Relaxed structures: CaZr0.5Ge0.5O3/PbTiO3 on CaZr0.5Ge0.5O3(001)

Each layer is strained to the substrate's lattice, and an alloy is one ordered cell. In a superlattice, the layers' middles were held while the interfaces relaxed.

Bulk PbTiO3, strained in its (001) plane, started from a⁻a⁻c⁺ tilts (PbTiO3), relaxed in r2SCAN:
{"group": "Pnma", "cell": {"a": 5.471, "b": 7.996, "c": 5.471}, "sites": [["O", "4c", 0, 0.25, 0.0019], ["O", "8d", 0.231, 0.0008, 0.731], ["Pb", "4c", 0.0003, 0.75, 0.5002], ["Ti", "4a", 0, 0, 0]]}

Bulk PbTiO3, strained in its (001) plane, started from a⁻a⁻c⁻ tilts (PbTiO3), relaxed in r2SCAN:
{"group": "C2/c", "cell": {"a": 9.692, "b": 5.471, "c": 5.471, "beta": 124.36}, "sites": [["O", "4e", 0, 0.2507, 0.25], ["O", "8f", 0.2497, 0.0246, 0.2251], ["Pb", "4e", 0, 0.2501, 0.75], ["Ti", "4d", 0.25, 0.25, 0.5]]}

A superlattice of the two layers (11 Ca, 5 Ge, 72 O, 13 Pb, 13 Ti and 6 Zr atoms), relaxed in r2SCAN:
120
Lattice="5.471 0 0 0 5.471 0 -0.1285 -0.0032 47.3106" pbc="T T T"
Ti 2.685 2.682 0.046
Zr 0.009 5.401 0.035
O 3.795 1.164 0.315
O 4.304 3.799 0.342
O 2.282 2.851 1.918
Ca 2.763 5.239 1.949
Ca 5.421 2.485 1.98
O 0.429 0.109 2.064
O 3.925 1.08 3.558
O 4.385 3.925 3.561
Zr 2.719 2.731 3.922
Ge 5.445 5.463 3.898
O 1.045 1.526 4.241
O 1.497 4.379 4.245
O 4.975 5.347 5.731
Ca 2.652 0.216 5.846
Ca 0.017 2.955 5.808
O 3.163 2.613 5.93
O 1.167 1.651 7.412
O 1.624 4.273 7.413
Zr 5.424 0 7.748
Ge 2.689 2.736 7.748
O 3.753 1.198 8.084
O 4.211 3.82 8.085
O 2.226 2.853 9.592
Ca 5.365 2.517 9.704
Ca 2.725 5.253 9.667
O 0.393 0.118 9.779
O 3.879 1.085 11.286
O 4.336 3.934 11.287
Ge 5.401 0 11.622
Zr 2.665 2.735 11.622
O 0.994 1.537 11.958
O 1.452 4.386 11.959
Ca -0.034 2.954 13.541
O 4.938 5.353 13.466
Ca 2.606 0.218 13.578
O 3.105 2.618 13.653
O 1.116 1.65 15.149
O 1.577 4.273 15.17
Zr 5.371 0.007 15.493
Ge 2.641 2.73 15.489
O 3.695 1.189 15.821
O 4.162 3.816 15.839
O 2.186 2.827 17.329
Ca 2.665 5.236 17.405
O 0.317 0.132 17.518
Ca 5.311 2.542 17.478
O 3.828 1.086 19.052
O 4.235 3.967 19.085
Ge 5.349 0.003 19.365
Zr 2.584 2.706 19.356
O 1.344 4.344 19.588
O 0.88 1.568 19.684
O 5.072 5.356 21.318
Pb 2.587 0.087 21.394
O 2.952 2.724 21.404
Ca 5.359 2.945 21.415
O 1.063 1.502 23.096
O 1.323 4.168 23.173
Ti 5.327 0.104 23.263
Ti 2.648 2.826 23.327
O 3.816 1.194 23.439
O 4.118 3.939 23.44
O 2.48 2.657 25.316
Pb 5.381 2.882 25.321
O -0.004 5.431 25.307
Pb 2.631 0.132 25.357
Ti 5.37 0.075 27.294
O 4.041 1.393 27.269
Ti 2.607 2.806 27.321
O 3.904 4.134 27.257
O 1.351 1.224 27.374
O 1.132 3.957 27.358
Pb 2.633 0.079 29.322
O 2.64 2.7 29.315
Pb 5.344 2.822 29.318
O 5.306 5.423 29.317
Ti 5.342 -0.001 31.309
O 3.84 1.232 31.311
O 1.105 1.501 31.307
Ti 2.607 2.734 31.309
O 4.109 3.967 31.311
O 1.374 4.237 31.307
Pb 2.606 -0.002 33.309
O 5.346 -0.002 33.309
O 2.603 2.734 33.309
Pb 5.343 2.734 33.309
Ti 5.342 -0.002 35.309
O 1.374 1.231 35.312
O 4.109 1.501 35.307
Ti 2.607 2.734 35.309
O 1.105 3.967 35.312
O 3.84 4.236 35.307
Pb 2.608 -0.002 37.31
O 5.339 -0.002 37.31
O 2.611 2.733 37.31
Pb 5.342 2.733 37.31
O 3.87 1.298 39.323
O 1.1 1.537 39.265
Ti 2.6 2.675 39.306
O 4.078 4.036 39.32
O 1.373 4.274 39.262
Ti 5.352 5.412 39.282
O -0.051 0.066 41.273
Pb 5.358 2.6 41.27
O 2.524 2.812 41.274
Pb 2.598 5.328 41.268
O 4.02 1.459 43.176
O 3.927 4.19 43.19
Ti 5.328 5.4 43.241
O 1.235 1.418 43.332
Ti 2.62 2.664 43.301
O 1.239 4.151 43.344
O 5.189 0.078 45.231
Pb 5.336 2.622 45.2
Pb 2.593 5.362 45.2
O 2.764 2.773 45.277
O 0.951 1.726 47.169
O 1.622 4.393 47.158
